Relaxed structures: P63/mmc Ti(10-11) on P4mm BaTiO3(100)

3 cells of Ti(10-11) on 3 of BaTiO3(100), with [11-2-3] along [011]; the film is strained by +4.0% and −0.4% in the plane and −2.2% along its normal. The learned potential PET-MAD placed the film on the substrate, for up to three pairs of terminations. DFT then relaxed up to 6 Å on each side of the interface, with the rest of the substrate held and the rest of the film rigid, and the same atoms of each slab alone.

The strained slab of P63/mmc Ti(10-11) alone (Ti36), relaxed in r2SCAN+rVV10:
36
Lattice="3.9762 4.0379 0 -7.9523 4.0379 0 0 0 24" pbc="T T F"
Ti -1.864 1.128 6.43
Ti -4.515 2.475 6.431
Ti -7.164 3.821 6.431
Ti 0.542 2.597 6.859
Ti -2.11 3.942 6.858
Ti -4.758 5.29 6.858
Ti 2.88 3.439 8.5
Ti 0.228 4.784 8.501
Ti -2.424 6.129 8.501
Ti -1.33 2.247 8.923
Ti -3.981 3.592 8.923
Ti -6.63 4.939 8.924
Ti 0.853 2.994 10.708
Ti -1.798 4.341 10.707
Ti -4.448 5.686 10.707
Ti -0.631 0.458 11.113
Ti -3.282 1.804 11.113
Ti -5.933 3.15 11.113
Ti -1.094 2.584 12.885
Ti -3.745 3.93 12.885
Ti -6.396 5.276 12.885
Ti 1.399 4.084 13.288
Ti -1.251 5.43 13.288
Ti -3.902 6.776 13.288
Ti -0.404 0.816 15.049
Ti -3.055 2.162 15.049
Ti -5.705 3.508 15.049
Ti 2.076 2.287 15.497
Ti -0.575 3.632 15.497
Ti -3.225 4.979 15.497
Ti 1.655 4.48 17.083
Ti -0.996 5.826 17.083
Ti -3.646 7.172 17.083
Ti 0.205 1.927 17.489
Ti -2.446 3.273 17.489
Ti -5.096 4.619 17.489
